Relaxed structures from a DFT study of gaseous SeCl(NHMe); name: chloro(methylamido)selenium

They can include metastable forms and fragments. An ion may have rearranged or come apart. Learned potentials proposed many of the starting structures.

The neutral form of SeCl(NHMe) (1 C, 1 Cl, 4 H, 1 N and 1 Se atoms, singlet), relaxed in ωB97X-D3(BJ):
8
pbc="F F F"
Se 1.882 0.444 -0.157
Cl 1.812 0.475 2.04
C -0.892 0.129 -0.276
N 0.408 -0.453 -0.594
H -0.927 1.147 -0.665
H -1.673 -0.46 -0.762
H -1.083 0.158 0.802
H 0.472 -1.44 -0.388

The cation of SeCl(NHMe) (1 C, 1 Cl, 4 H, 1 N and 1 Se atoms, charge +1, doublet), relaxed in ωB97X-D3(BJ):
8
pbc="F F F"
Se 1.979 -0.254 0.384
Cl 1.397 1.208 1.751
C -0.842 0.094 -0.174
N 0.447 -0.546 -0.435
H -0.768 1.17 -0.346
H -1.567 -0.338 -0.861
H -1.153 -0.094 0.854
H 0.507 -1.24 -1.174

The anion of SeCl(NHMe) (1 C, 1 Cl, 4 H, 1 N and 1 Se atoms, charge -1, doublet), relaxed in ωB97X-D3(BJ):
8
pbc="F F F"
Se 1.437 0.369 -1.905
Cl 1.253 -0.337 2.626
C -0.828 -0.007 -0.247
N 0.608 0.088 -0.373
H -1.222 -0.824 -0.862
H -1.052 -0.194 0.805
H -1.312 0.924 -0.566
H 1.117 -0.02 0.522

The neutral form of Se(NHMe) (1 C, 4 H, 1 N and 1 Se atoms, doublet), relaxed in ωB97X-D3(BJ):
7
pbc="F F F"
Se 0.047 -0.379 2.221
C -0.239 0.348 -0.525
N 0.319 -0.539 0.476
H -1.138 0.811 -0.119
H 0.467 1.139 -0.803
H -0.505 -0.217 -1.423
H 1.049 -1.164 0.173

The cation of Se(NHMe) (1 C, 4 H, 1 N and 1 Se atoms, charge +1, singlet), relaxed in ωB97X-D3(BJ):
7
pbc="F F F"
Se 0.577 -2.092 0.453
C -0.279 0.453 -0.438
N 0.331 -0.42 0.566
H -1.149 0.936 0.014
H 0.45 1.219 -0.713
H -0.568 -0.139 -1.304
H 0.639 0.044 1.422

The anion of Se(NHMe) (1 C, 4 H, 1 N and 1 Se atoms, charge -1, singlet), relaxed in ωB97X-D3(BJ):
7
pbc="F F F"
Se 0.334 -0.113 2.203
C -0.264 0.294 -0.505
N 0.076 -0.776 0.415
H -1.241 0.701 -0.229
H 0.45 1.137 -0.496
H -0.333 -0.097 -1.533
H 0.979 -1.146 0.145
